Relaxed structures from a DFT study of one W atom on free-standing pristine monolayer 1T-PtS2

They can include metastable forms and reference structures, such as a clean host or a free molecule. Learned potentials proposed many of the starting structures, and made any amorphous part.

A slab (Pt16S32W, net moment 2 μB), relaxed in r2SCAN+rVV10:
49
Lattice="14.0943 0 0 -7.0471 12.206 0 0 0 16" pbc="T T F"
S 11.242 2.714 6.33
S 2.41 11.824 6.333
S 7.851 2.607 6.473
S 9.646 5.651 6.513
S -0.932 11.739 6.515
S 4.282 2.581 6.645
S -0.842 5.594 6.581
S 6.089 5.714 6.645
S -2.602 8.644 6.606
S 0.919 8.644 6.582
S 2.639 5.617 6.661
S 7.967 8.649 6.719
S -4.369 11.691 6.718
S 0.83 2.463 6.792
S 4.467 8.759 6.793
S 6.22 11.687 7.013
Pt 9.583 1.61 7.626
Pt 6.134 1.57 7.769
Pt 13.032 1.677 7.848
Pt 7.891 4.614 7.766
Pt 11.431 4.606 7.759
Pt -0.836 7.623 7.839
Pt 0.865 10.715 7.761
Pt 4.203 10.791 7.849
Pt 0.875 4.582 7.898
Pt 4.377 4.614 7.907
Pt -4.337 7.593 7.875
Pt 2.654 7.662 7.899
Pt -2.56 10.671 7.876
Pt 2.64 1.499 8.008
Pt 6.206 7.674 8.009
Pt -5.843 10.514 8.127
S 7.906 0.559 8.968
S 9.653 3.587 8.966
S 4.515 0.504 9.132
S -0.971 3.637 9.088
S 6.175 3.577 9.073
S 8.007 6.547 9.132
S -2.576 6.573 9.09
S 0.892 6.625 9.109
S -0.796 9.656 9.091
S 2.549 9.732 9.089
S 2.631 3.582 9.19
S 4.397 6.641 9.191
S 11.255 0.639 9.282
S -4.093 9.504 9.266
W 6.214 11.692 9.39
S 1.373 0.175 9.667
S 6.719 9.437 9.67

A slab (Pt16S32W, net moment 2 μB), relaxed in r2SCAN+rVV10:
49
Lattice="14.0943 0 0 -7.0471 12.206 0 0 0 16" pbc="T T F"
S 1.107 2.704 6.33
S -4.153 11.814 6.329
S 4.497 2.599 6.474
S 2.698 5.638 6.517
S -0.816 11.727 6.517
S 8.065 2.57 6.65
S -0.908 5.582 6.585
S 6.256 5.703 6.65
S -2.669 8.632 6.585
S 0.852 8.631 6.61
S 9.705 5.606 6.666
S 4.375 8.636 6.722
S 2.618 11.68 6.722
S 11.51 2.453 6.795
S 7.877 8.748 6.796
S 6.122 11.676 7.01
Pt 2.765 1.597 7.625
Pt 6.212 1.558 7.771
Pt -0.69 1.665 7.846
Pt 0.914 4.593 7.763
Pt 4.454 4.603 7.771
Pt -0.915 7.611 7.843
Pt -2.613 10.704 7.762
Pt -5.951 10.784 7.843
Pt -2.626 4.571 7.902
Pt 7.968 4.603 7.912
Pt 2.586 7.58 7.881
Pt -4.404 7.652 7.902
Pt 0.809 10.659 7.881
Pt 9.703 1.488 8.013
Pt 6.138 7.663 8.014
Pt 4.091 10.501 8.131
S 4.441 0.547 8.969
S 2.693 3.574 8.968
S 7.828 0.491 9.137
S -0.78 3.624 9.09
S 6.17 3.564 9.076
S 4.337 6.536 9.137
S -2.643 6.614 9.114
S 0.825 6.56 9.094
S -0.955 9.644 9.095
S -4.301 9.724 9.089
S 9.714 3.571 9.195
S 7.947 6.631 9.196
S 1.087 0.634 9.276
S 2.342 9.491 9.271
W 6.132 11.679 9.386
S 10.971 0.16 9.67
S 5.623 9.424 9.671

A slab (Pt16S32W, net moment 2 μB), relaxed in r2SCAN+rVV10:
49
Lattice="14.0943 0 0 -7.0471 12.206 0 0 0 16" pbc="T T F"
Pt -0.339 1.213 6.348
S 1.229 2.825 6.551
S 6.097 11.255 6.551
S -4.424 11.708 6.841
S 4.449 2.552 6.894
S 6.178 5.587 6.899
S 2.663 5.662 6.904
S -2.652 8.646 6.936
S 4.356 8.595 6.904
S 7.942 8.603 6.894
S -0.885 11.706 6.936
S 7.959 2.527 6.973
S 11.474 2.53 6.961
S -0.916 5.605 6.967
S 9.719 5.575 6.973
S 0.862 8.657 6.969
S 2.616 11.722 6.967
Pt 2.636 1.565 8.068
Pt 0.885 4.601 8.139
Pt 4.409 4.591 8.141
Pt 6.156 7.618 8.141
Pt 4.386 10.664 8.139
Pt 7.891 10.666 8.068
Pt 6.158 1.534 8.183
Pt 7.927 4.578 8.19
Pt -0.901 7.641 8.208
Pt 2.624 7.64 8.212
Pt 9.679 7.632 8.183
Pt -2.672 10.697 8.151
Pt 0.86 10.691 8.208
Pt 9.675 1.525 8.261
Pt -2.65 4.59 8.261
W 12.938 1.685 8.678
S 0.816 0.546 9.289
S 4.342 0.522 9.389
S 2.641 3.564 9.354
S 6.147 3.576 9.417
S 4.407 6.61 9.414
S 7.905 6.62 9.417
S -4.448 9.71 9.389
S -0.92 9.686 9.443
S 6.162 9.662 9.354
S 7.884 0.507 9.474
S 9.67 3.572 9.504
S 0.86 6.613 9.462
S -2.664 6.65 9.474
S 2.631 9.68 9.462
S 11.34 0.419 9.652
S -0.86 3.702 9.652

A slab (Pt16S32W, net moment 2 μB), relaxed in r2SCAN+rVV10:
49
Lattice="14.0943 0 0 -7.0471 12.206 0 0 0 16" pbc="T T F"
S 11.196 2.618 6.329
S -1.111 5.714 6.329
S 7.859 2.531 6.516
S 9.593 5.609 6.473
S -2.702 8.648 6.516
S 6.025 5.58 6.649
S 0.904 8.592 6.584
S 7.834 8.713 6.649
S -0.856 11.641 6.609
S 2.665 11.642 6.584
S 4.425 2.485 6.722
S 4.385 8.616 6.666
S -4.38 11.646 6.722
S 2.579 5.462 6.795
S 6.213 11.758 6.796
S 0.921 2.479 7.011
Pt 11.325 4.608 7.624
Pt 9.657 1.508 7.762
Pt 12.995 1.587 7.845
Pt 7.878 4.569 7.77
Pt 0.685 4.674 7.846
Pt -0.918 7.603 7.762
Pt 9.636 7.614 7.77
Pt 0.911 10.621 7.842
Pt 6.234 1.463 7.88
Pt 2.621 7.581 7.902
Pt 6.123 7.613 7.912
Pt -2.59 10.591 7.88
Pt 4.4 10.661 7.902
Pt 4.387 4.497 8.013
Pt -6.142 10.673 8.013
Pt 2.952 1.305 8.131
S 9.649 3.557 8.968
S -2.697 6.584 8.968
S 7.998 0.448 9.093
S 11.343 0.527 9.09
S 6.263 3.501 9.136
S 0.775 6.634 9.09
S 7.92 6.574 9.076
S -4.341 9.546 9.136
S -0.829 9.57 9.093
S 2.639 9.624 9.113
S 4.377 6.581 9.195
S 6.143 9.641 9.195
S 4.702 0.295 9.27
S -1.092 3.642 9.276
W 0.912 2.483 9.388
S 1.421 0.228 9.671
S 3.12 3.17 9.671

A slab (Pt16S32W), relaxed in r2SCAN+rVV10:
49
Lattice="14.0943 0 0 -7.0471 12.206 0 0 0 16" pbc="T T F"
S 1.105 2.704 6.33
S -4.155 11.815 6.33
S 4.497 2.598 6.473
S 2.698 5.638 6.516
S -0.817 11.727 6.516
S 8.064 2.57 6.649
S -0.908 5.582 6.584
S 6.256 5.702 6.649
S -2.669 8.632 6.584
S 0.852 8.631 6.609
S 9.705 5.605 6.666
S 4.375 8.636 6.722
S 2.618 11.681 6.721
S 11.512 2.452 6.795
S 7.877 8.747 6.795
S 6.123 11.675 7.01
Pt 2.764 1.598 7.625
Pt 6.211 1.558 7.77
Pt -0.688 1.665 7.846
Pt 0.914 4.593 7.762
Pt 4.453 4.603 7.77
Pt -0.915 7.611 7.843
Pt -2.615 10.704 7.762
Pt -5.952 10.781 7.846
Pt -2.625 4.57 7.902
Pt 7.967 4.602 7.912
Pt 2.586 7.581 7.88
Pt -4.404 7.651 7.902
Pt 0.809 10.659 7.88
Pt 9.703 1.487 8.013
Pt 6.138 7.663 8.013
Pt 4.091 10.501 8.13
S 4.44 0.547 8.968
S 2.692 3.575 8.968
S 7.827 0.491 9.136
S -0.779 3.624 9.09
S 6.17 3.564 9.076
S 4.337 6.536 9.136
S -2.643 6.614 9.113
S 0.825 6.56 9.094
S -0.955 9.644 9.094
S -4.3 9.723 9.09
S 9.714 3.571 9.195
S 7.947 6.63 9.195
S 1.088 0.63 9.278
S 2.341 9.491 9.27
W 6.131 11.679 9.387
S 10.971 0.16 9.67
S 5.622 9.424 9.67

A slab (Pt16S32W), relaxed in r2SCAN+rVV10:
49
Lattice="14.0943 0 0 -7.0471 12.206 0 0 0 16" pbc="T T F"
Pt -5.636 10.376 6.344
S 7.848 8.209 6.548
S -4.064 11.985 6.544
S -2.67 8.662 6.835
S 7.931 2.542 6.894
S 4.417 2.617 6.898
S -0.9 5.6 6.93
S 6.109 5.55 6.9
S 9.694 5.556 6.888
S 0.868 8.66 6.931
S -0.846 11.712 6.889
S 11.469 2.531 6.966
S 0.837 2.56 6.96
S 2.615 5.611 6.965
S 4.368 8.677 6.965
S 2.667 11.686 6.97
S 6.178 11.691 6.958
Pt 6.161 1.546 8.136
Pt 2.638 1.555 8.132
Pt 7.908 4.572 8.137
Pt 6.138 7.619 8.138
Pt 9.644 7.62 8.063
Pt -0.918 7.651 8.146
Pt -2.658 10.725 8.063
Pt 9.679 1.532 8.185
Pt 0.851 4.596 8.202
Pt 4.376 4.593 8.207
Pt 11.431 4.586 8.178
Pt 2.612 7.645 8.205
Pt 0.864 10.694 8.178
Pt 13.197 1.546 8.254
Pt 4.381 10.686 8.259
W 7.637 10.832 8.674
S 4.393 0.518 9.348
S -4.477 9.705 9.282
S 7.9 0.53 9.412
S 6.159 3.564 9.41
S 9.658 3.574 9.412
S 0.832 6.639 9.439
S 7.916 6.616 9.351
S -2.695 6.664 9.384
S -0.951 9.683 9.384
S 11.423 0.528 9.499
S -0.91 3.604 9.468
S 2.612 3.566 9.456
S 4.383 6.633 9.459
S 2.589 9.667 9.471
S 0.89 0.648 9.637
S 6.039 9.574 9.656

A slab (Pt16S32W), relaxed in r2SCAN+rVV10:
49
Lattice="14.0943 0 0 -7.0471 12.206 0 0 0 16" pbc="T T F"
S 6.18 11.546 6.344
S 11.334 2.626 6.359
S 7.875 2.542 6.532
S 9.669 5.574 6.544
S 4.374 8.604 6.529
S 7.898 8.64 6.542
S 2.612 11.684 6.5
S 4.332 2.527 6.616
S 2.59 5.545 6.616
S 6.117 5.569 6.562
S -2.649 8.644 6.59
S 0.848 8.635 6.588
S -4.415 11.692 6.649
S -0.909 11.679 6.588
S 0.807 2.503 6.716
S -0.895 5.592 6.651
W 12.933 1.354 7.325
Pt 9.665 1.524 7.745
Pt 4.388 10.666 7.741
Pt 6.148 1.515 7.822
Pt 7.897 4.563 7.797
Pt 2.622 7.624 7.822
Pt 6.136 7.613 7.796
Pt 9.662 7.615 7.793
Pt 0.87 10.677 7.815
Pt 2.626 1.484 7.937
Pt 0.834 4.588 7.938
Pt 4.366 4.558 7.855
Pt 11.424 4.591 7.868
Pt -0.901 7.637 7.864
Pt -2.648 10.664 7.863
Pt 7.923 10.653 7.863
S 7.948 0.521 9.033
S 11.465 0.519 9.042
S 9.653 3.533 9.039
S 7.9 6.599 9.035
S 2.664 9.681 9.03
S 6.122 9.65 9.035
S 4.439 0.496 9.111
S 6.152 3.549 9.069
S 4.386 6.61 9.069
S -2.701 6.661 9.102
S 0.885 6.652 9.111
S -4.395 9.594 9.1
S -0.879 9.668 9.105
S 2.614 3.546 9.165
S 1.218 0.223 9.452
S -0.961 4 9.455
Pt -0.352 1.835 9.656

A slab (Pt16S32W), relaxed in r2SCAN+rVV10:
49
Lattice="14.0943 0 0 -7.0471 12.206 0 0 0 16" pbc="T T F"
Pt 3.88 10.381 6.329
S 4.501 8.216 6.542
S 2.311 11.988 6.524
S 0.923 8.666 6.823
S 0.881 2.539 6.946
S 4.414 2.546 6.88
S 7.925 2.623 6.881
S 11.507 2.564 6.939
S -0.848 5.605 6.916
S 2.653 5.559 6.875
S 6.236 5.558 6.891
S -2.617 8.663 6.919
S -0.902 11.714 6.876
S 6.166 11.692 6.942
S 9.729 5.616 6.951
S 7.975 8.68 6.958
S -4.422 11.687 6.959
Pt 0.91 10.73 8.049
Pt 6.184 1.549 8.121
Pt 9.705 1.559 8.108
Pt 4.437 4.576 8.124
Pt 2.702 7.624 8.051
Pt 6.208 7.622 8.134
Pt -0.83 7.655 8.133
Pt 2.665 1.536 8.17
Pt -0.852 1.551 8.23
Pt -2.6 4.598 8.185
Pt 0.914 4.59 8.163
Pt 7.97 4.596 8.193
Pt -4.361 7.648 8.193
Pt -2.614 10.698 8.165
Pt -6.134 10.69 8.251
W 4.731 10.8 8.657
S 7.954 0.523 9.331
S 4.428 6.617 9.342
S 2.731 9.709 9.272
S 4.445 0.533 9.398
S -0.839 3.604 9.448
S 2.687 3.576 9.397
S 6.187 3.566 9.396
S 9.736 3.566 9.438
S -2.58 6.641 9.424
S 7.965 6.632 9.448
S 0.946 6.668 9.37
S -0.798 9.687 9.372
S 0.919 0.535 9.483
S -4.336 9.671 9.461
S 11.459 0.628 9.594
S 6.324 9.561 9.671

A slab (Pt16S32W), relaxed in r2SCAN+rVV10:
49
Lattice="14.0943 0 0 -7.0471 12.206 0 0 0 16" pbc="T T F"
Pt 3.87 10.372 6.343
S 4.479 8.207 6.544
S 2.301 11.985 6.549
S 0.905 8.662 6.836
S 4.398 2.541 6.894
S 7.914 2.614 6.9
S 6.22 5.547 6.898
S -0.867 5.598 6.931
S 2.634 5.557 6.889
S -2.633 8.659 6.93
S -0.92 11.712 6.888
S 0.855 2.527 6.969
S 11.492 2.558 6.965
S 9.714 5.609 6.965
S 7.96 8.675 6.96
S -4.427 11.688 6.965
S 6.15 11.69 6.956
Pt 6.168 1.545 8.137
Pt 9.691 1.555 8.138
Pt 4.42 4.572 8.135
Pt 2.685 7.619 8.063
Pt 6.19 7.618 8.132
Pt -0.847 7.65 8.146
Pt 0.893 10.724 8.064
Pt 2.649 1.531 8.184
Pt -2.617 4.595 8.204
Pt 0.897 4.584 8.178
Pt 7.952 4.593 8.207
Pt -4.378 7.645 8.202
Pt -2.629 10.693 8.177
Pt -0.869 1.542 8.259
Pt -6.145 10.685 8.253
W 4.676 10.857 8.672
S 4.414 6.616 9.349
S 2.711 9.705 9.285
S 4.428 0.529 9.411
S 7.933 0.517 9.351
S 2.671 3.573 9.412
S 6.169 3.564 9.409
S -2.599 6.639 9.438
S 0.929 6.663 9.384
S -0.814 9.681 9.384
S 0.908 0.524 9.499
S -0.854 3.604 9.47
S 9.715 3.568 9.458
S 7.944 6.635 9.456
S -4.356 9.667 9.467
S 6.277 9.585 9.636
S 11.433 0.663 9.657

A slab (Pt16S32W, net moment 2 μB), relaxed in r2SCAN+rVV10:
49
Lattice="14.0943 0 0 -7.0471 12.206 0 0 0 16" pbc="T T F"
S 5.601 11.374 5.948
S 4.546 8.182 7.05
S 2.311 12.055 7.051
S 0.836 8.622 7.177
S 2.669 5.471 7.312
Pt 3.767 10.314 7.252
S -0.976 11.785 7.312
S 4.399 2.542 7.414
S 7.946 2.623 7.445
S -0.871 5.589 7.398
S 6.243 5.573 7.444
S -2.645 8.661 7.397
S 0.867 2.547 7.473
S 11.51 2.608 7.46
S 9.701 5.603 7.457
S 8.012 8.667 7.459
S -4.409 11.688 7.473
W 5.791 11.483 8.151
Pt 2.669 7.549 8.416
Pt 0.823 10.746 8.416
Pt 6.168 1.557 8.642
Pt 9.697 1.565 8.628
Pt 0.909 4.601 8.65
Pt 4.43 4.566 8.641
Pt -0.851 7.649 8.586
Pt 6.202 7.619 8.627
Pt -2.61 10.697 8.649
Pt 2.654 1.535 8.684
Pt -2.606 4.621 8.706
Pt 7.964 4.6 8.738
Pt -4.35 7.642 8.706
Pt -0.861 1.625 8.772
Pt -6.072 10.651 8.771
S 2.778 9.743 9.275
S 7.933 0.476 9.807
S 11.465 0.455 9.816
S 4.377 6.635 9.806
S 0.945 6.696 9.803
S -0.778 9.681 9.803
S 6.125 9.705 9.815
S 4.436 0.519 9.908
S 2.667 3.586 9.908
S 6.178 3.569 9.95
S -2.561 6.662 9.929
S 0.908 0.526 9.975
S 9.752 3.555 9.975
S 7.953 6.672 9.974
S -0.828 3.792 10.051
S -4.18 9.597 10.05

A slab (Pt16S32W), relaxed in r2SCAN+rVV10:
49
Lattice="14.0943 0 0 -7.0471 12.206 0 0 0 16" pbc="T T F"
S 0.984 2.605 6.467
S 11.347 2.603 6.469
S 6.164 11.579 6.468
S 4.403 2.553 6.592
S 7.926 2.552 6.592
S -0.883 5.618 6.624
S 2.648 5.592 6.592
S 6.164 5.596 6.608
S 9.68 5.591 6.591
S 4.409 8.643 6.592
S 7.919 8.642 6.591
S -2.635 8.653 6.632
S 0.869 8.653 6.633
S -4.387 11.688 6.623
S -0.883 11.687 6.632
S 2.622 11.687 6.625
W -0.881 1.527 7.18
Pt 2.655 1.513 7.868
Pt 6.164 1.527 7.857
Pt 9.673 1.512 7.869
Pt -2.64 4.598 7.868
Pt 0.874 4.598 7.869
Pt 4.403 4.579 7.852
Pt 7.925 4.579 7.852
Pt -0.883 7.639 7.889
Pt 2.641 7.63 7.857
Pt 6.164 7.629 7.852
Pt 9.687 7.63 7.856
Pt -6.149 10.676 7.867
Pt -2.637 10.677 7.888
Pt 0.871 10.677 7.89
Pt 4.383 10.676 7.87
S 4.412 0.521 9.116
S 7.915 0.521 9.117
S 2.63 3.555 9.102
S 6.164 3.561 9.099
S 9.699 3.555 9.102
S -2.66 6.616 9.116
S 0.893 6.616 9.117
S 4.402 6.613 9.1
S 7.926 6.613 9.099
S -4.411 9.65 9.116
S 2.645 9.65 9.118
S 6.165 9.676 9.102
S -0.883 9.664 9.15
S 1.148 0.354 9.35
S 11.177 0.353 9.356
S -0.883 3.874 9.353
Pt 13.207 1.527 9.533

A slab (Pt16S32W, net moment 2 μB), relaxed in r2SCAN+rVV10:
49
Lattice="14.0943 0 0 -7.0471 12.206 0 0 0 16" pbc="T T F"
S 13.276 0.024 5.573
S 1.277 2.609 7.127
W 0.245 0.435 7.343
S -4.442 11.766 7.356
S 4.476 2.572 7.534
S -0.916 5.54 7.5
S 2.688 5.643 7.491
S 0.889 8.658 7.545
S 7.887 2.545 7.63
S 6.187 5.649 7.584
S 9.68 5.551 7.585
S -2.632 8.619 7.577
S 7.98 8.656 7.592
S 4.452 8.8 7.617
S -0.897 11.698 7.607
S 11.334 2.411 7.691
S 2.631 11.73 7.715
Pt 0.898 4.504 8.649
Pt 2.707 1.547 8.717
Pt 11.448 4.519 8.821
Pt 4.419 4.614 8.783
Pt -4.378 7.593 8.832
Pt -0.864 7.576 8.782
Pt 2.67 7.662 8.781
Pt 6.189 7.693 8.835
Pt -6.07 10.657 8.815
Pt 6.126 1.521 8.867
Pt 7.911 4.595 8.855
Pt -2.635 10.629 8.858
Pt 0.856 10.663 8.864
Pt 9.574 1.524 8.973
Pt 4.409 10.819 8.99
Pt 12.922 1.326 9.07
S 0.887 0.501 10.02
S -0.837 3.501 9.979
S 2.642 3.547 9.957
S 0.902 6.51 9.96
S -2.6 6.551 10.049
S 4.413 6.65 10.041
S 6.251 9.769 10.046
S 4.339 0.484 10.081
S 6.129 3.584 10.09
S 9.66 3.598 10.138
S 7.931 6.635 10.084
S -0.905 9.597 10.055
S 2.604 9.615 10.097
S 7.808 0.464 10.18
S -4.238 9.526 10.199
S 11.127 0.462 10.427

A slab (Pt16S32W, net moment 2 μB), relaxed in r2SCAN+rVV10:
49
Lattice="14.0943 0 0 -7.0471 12.206 0 0 0 16" pbc="T T F"
S 1.074 2.644 5.66
S 4.414 8.428 5.66
S 11.458 2.547 5.831
S -0.885 5.615 5.79
S 2.687 5.569 5.774
S 0.861 8.639 5.79
S -2.67 8.661 5.83
S 2.642 11.689 5.831
S 6.132 11.717 5.797
S 4.455 2.517 5.872
S 7.871 2.576 5.86
S 6.214 5.563 5.873
S 9.67 5.598 5.864
S 7.909 8.679 5.856
S -4.443 11.697 5.855
S -0.894 11.712 5.864
Pt 2.652 1.554 7.049
Pt -0.825 1.651 6.969
Pt 0.907 4.601 7.015
Pt 2.636 7.595 7.015
Pt 6.146 7.606 7.049
Pt 4.323 10.57 6.97
Pt 9.786 1.47 7.102
Pt -2.638 4.592 7.064
Pt 4.433 4.561 7.075
Pt -0.894 7.636 7.057
Pt 9.671 7.645 7.094
Pt -2.666 10.688 7.094
Pt 0.87 10.669 7.064
Pt 7.899 10.697 7.11
Pt 6.191 1.509 7.152
Pt 7.955 4.564 7.152
S 7.997 0.481 8.342
S 9.748 3.514 8.342
S -0.838 3.605 8.266
S 2.642 3.576 8.289
S -2.645 6.624 8.32
S 0.87 6.618 8.297
S 4.39 6.604 8.29
S 2.625 9.604 8.266
S -4.432 9.679 8.343
S -0.893 9.659 8.32
S 4.375 0.504 8.365
S 6.179 3.553 8.395
S 7.917 6.639 8.366
W 12.242 0.052 8.513
S 0.701 0.461 8.47
S 6.118 9.844 8.471
S 11.337 0.573 10.34

A slab (Pt16S32W), relaxed in r2SCAN+rVV10:
49
Lattice="14.0943 0 0 -7.0471 12.206 0 0 0 16" pbc="T T F"
Pt -5.586 10.315 6.271
S 7.871 8.176 6.463
S -4.073 11.981 6.534
S 6.111 5.523 6.834
S -2.669 8.657 6.803
S 0.837 2.543 6.948
S 7.932 2.531 6.854
S 4.396 2.591 6.873
S -0.895 5.586 6.897
S 2.611 5.596 6.916
S 9.706 5.552 6.851
S 0.859 8.654 6.885
S 4.361 8.664 6.875
S -0.847 11.709 6.85
S 2.626 11.692 6.904
S 6.136 11.706 6.893
S 11.498 2.504 6.951
Pt 6.144 7.612 8.035
Pt 9.641 7.612 8.017
Pt -2.658 10.716 8.032
Pt 6.159 1.537 8.101
Pt 9.68 1.521 8.145
Pt 2.637 1.552 8.135
Pt 7.911 4.566 8.087
Pt 11.435 4.574 8.143
Pt -0.918 7.642 8.107
Pt 2.615 7.639 8.142
Pt 0.857 10.685 8.138
Pt 13.202 1.513 8.244
Pt 0.855 4.588 8.173
Pt 4.383 4.593 8.157
Pt 4.365 10.674 8.166
W -6.351 11.047 8.545
S -4.491 9.709 9.246
S 4.407 0.507 9.331
S 7.902 6.619 9.283
S -2.693 6.652 9.349
S -0.954 9.67 9.348
S 7.901 0.524 9.368
S -0.911 3.598 9.448
S 2.629 3.576 9.425
S 6.164 3.566 9.364
S 9.657 3.569 9.375
S 0.842 6.635 9.395
S 4.401 6.65 9.385
S 2.605 9.656 9.405
S 6.151 9.663 9.426
S 11.411 0.494 9.453
S 0.932 0.752 9.729

A slab (Pt16S32W), relaxed in r2SCAN+rVV10:
49
Lattice="14.0943 0 0 -7.0471 12.206 0 0 0 16" pbc="T T F"
Pt -0.875 2.153 6.322
S 1.3 2.708 6.514
S 11.033 2.695 6.537
S -0.884 5.57 6.816
S 4.478 2.529 6.872
S 7.865 2.522 6.886
S 2.668 5.627 6.869
S 6.165 5.607 6.874
S 9.654 5.625 6.868
S -2.649 8.634 6.909
S 0.884 8.639 6.913
S 7.926 8.667 6.939
S -4.413 11.66 6.93
S -0.881 11.675 6.944
S 6.162 11.72 6.935
S 4.406 8.692 6.956
S 2.651 11.661 6.955
Pt 0.91 4.549 8.041
Pt 11.419 4.55 8.045
Pt 2.664 1.518 8.098
Pt 9.664 1.514 8.131
Pt 4.417 4.572 8.114
Pt 7.912 4.572 8.119
Pt -0.883 7.594 8.126
Pt 6.162 1.503 8.187
Pt 2.645 7.618 8.159
Pt 6.165 7.627 8.165
Pt 9.686 7.615 8.157
Pt -6.157 10.664 8.222
Pt -2.645 10.655 8.178
Pt 0.877 10.655 8.188
Pt 4.399 10.671 8.25
W 13.135 1.202 8.648
S -0.884 3.482 9.263
S 2.643 3.551 9.322
S 9.685 3.56 9.337
S 4.385 0.489 9.43
S 7.926 0.489 9.443
S 6.161 3.561 9.389
S -2.625 6.549 9.364
S 0.861 6.549 9.365
S 4.406 6.586 9.393
S 7.921 6.587 9.391
S -4.386 9.628 9.441
S -0.886 9.616 9.418
S 2.615 9.621 9.457
S 6.173 9.639 9.479
S 0.971 0.469 9.577
S 11.274 0.442 9.678

A slab (Pt16S32W, net moment 2 μB), relaxed in r2SCAN+rVV10:
49
Lattice="14.0943 0 0 -7.0471 12.206 0 0 0 16" pbc="T T F"
S 0.869 2.668 5.664
W 0.869 1.616 7.486
S -4.548 11.814 7.529
S 6.286 11.814 7.529
S -2.673 8.65 7.631
S 0.869 8.613 7.601
S 4.411 8.65 7.63
S 4.452 2.51 7.731
S 7.917 2.538 7.699
S 11.381 2.51 7.731
S -0.88 5.501 7.657
S 2.619 5.501 7.656
S 6.164 5.585 7.676
S 9.669 5.585 7.676
S 7.916 8.66 7.654
S -0.879 11.688 7.706
S 2.617 11.687 7.707
Pt -0.895 7.58 8.845
Pt 2.634 7.58 8.845
Pt 0.869 4.447 8.899
Pt 4.408 4.562 8.932
Pt 7.916 4.574 8.94
Pt 11.425 4.562 8.933
Pt 6.159 7.634 8.903
Pt 9.673 7.635 8.902
Pt 0.869 10.629 8.922
Pt -2.625 10.667 8.946
Pt 4.363 10.667 8.947
Pt 7.916 10.697 8.888
Pt 2.767 1.524 9.029
Pt 6.188 1.496 8.98
Pt 9.645 1.496 8.981
Pt 13.066 1.524 9.029
S -2.648 6.612 10.133
S 4.387 6.612 10.133
S 0.87 6.66 10.138
S -0.89 9.588 10.124
S 2.628 9.588 10.124
S -4.435 9.678 10.141
S 6.173 9.678 10.142
S 7.917 0.439 10.222
S 0.87 0.53 10.202
S -0.901 3.539 10.169
S 2.64 3.54 10.169
S 6.171 3.555 10.206
S 9.662 3.555 10.206
S 7.916 6.624 10.166
S 4.577 0.373 10.336
S 11.256 0.372 10.336

A slab (Pt16S32W, net moment 2 μB), relaxed in r2SCAN+rVV10:
49
Lattice="14.0943 0 0 -7.0471 12.206 0 0 0 16" pbc="T T F"
S -4.238 11.832 5.662
S 2.442 11.831 5.661
S -0.898 5.58 5.831
S -2.644 8.65 5.791
S 0.848 8.649 5.791
S 4.379 8.666 5.831
S 7.919 8.666 5.83
S 6.149 11.674 5.797
S -0.898 11.766 5.775
S 0.845 2.526 5.857
S 11.454 2.526 5.856
S 4.391 2.617 5.874
S 7.908 2.617 5.874
S 6.15 5.545 5.861
S 2.632 5.593 5.865
S 9.666 5.592 5.865
Pt -6.047 10.681 6.97
Pt -2.627 10.708 7.017
Pt 0.83 10.708 7.017
Pt 4.25 10.682 6.97
Pt 2.656 1.538 7.051
Pt 9.643 1.537 7.05
Pt 13.196 1.508 7.111
Pt 6.149 1.576 7.076
Pt 0.859 4.57 7.095
Pt 11.439 4.57 7.095
Pt -4.406 7.642 7.065
Pt -0.898 7.631 7.058
Pt 2.61 7.643 7.066
Pt 6.149 7.758 7.101
Pt 4.385 4.625 7.154
Pt 7.914 4.624 7.154
S 4.401 0.517 8.291
S 7.898 0.517 8.291
S -0.898 3.545 8.344
S -2.651 6.62 8.321
S 0.854 6.62 8.321
S 4.399 6.703 8.343
S 7.9 6.703 8.342
S -4.362 9.694 8.267
S -0.898 9.667 8.298
S 2.565 9.695 8.267
S 2.607 3.555 8.367
S 6.149 3.592 8.397
S 9.692 3.554 8.367
S 0.732 0.392 8.471
S 11.566 0.393 8.471
W 6.148 10.59 8.514
S 6.146 9.543 10.339

A slab (Pt16S32W, net moment 4 μB), relaxed in r2SCAN+rVV10:
49
Lattice="14.0943 0 0 -7.0471 12.206 0 0 0 16" pbc="T T F"
S 5.921 11.81 6.271
S 0.91 2.605 6.548
S 4.424 2.606 6.595
S 7.923 2.623 6.605
S 11.429 2.621 6.553
S -0.877 5.661 6.624
S 2.638 5.66 6.632
S 9.676 5.692 6.65
S 0.872 8.686 6.636
S -4.406 11.746 6.578
S -0.918 11.754 6.616
S 2.63 11.751 6.576
S 6.192 5.696 6.651
S -2.641 8.708 6.717
S 4.399 8.677 6.668
S 7.926 8.779 6.754
W 7.692 11.06 7.459
Pt -0.868 1.562 7.756
Pt 2.663 1.592 7.836
Pt 9.689 1.588 7.828
Pt 0.872 10.742 7.844
Pt 6.167 1.59 7.859
Pt -2.636 4.624 7.856
Pt 0.885 4.618 7.855
Pt 4.408 4.635 7.862
Pt 7.931 4.651 7.892
Pt -0.869 7.673 7.913
Pt 2.631 7.676 7.899
Pt 4.38 10.733 7.865
Pt -4.371 7.697 7.982
Pt 6.138 7.694 7.968
Pt -2.623 10.726 7.966
S -0.876 3.535 9.049
S 0.885 0.575 9.108
S 4.406 0.591 9.127
S 7.937 0.571 9.085
S 11.469 0.581 9.053
S 2.651 3.608 9.096
S 6.166 3.618 9.115
S 9.699 3.603 9.102
S -2.619 6.611 9.149
S 0.884 6.637 9.146
S 4.372 6.623 9.149
S 2.601 9.73 9.128
S 7.926 6.674 9.196
S -0.797 9.71 9.166
S -3.974 9.511 9.537
S 5.749 9.552 9.467
Pt 7.949 10.025 9.729
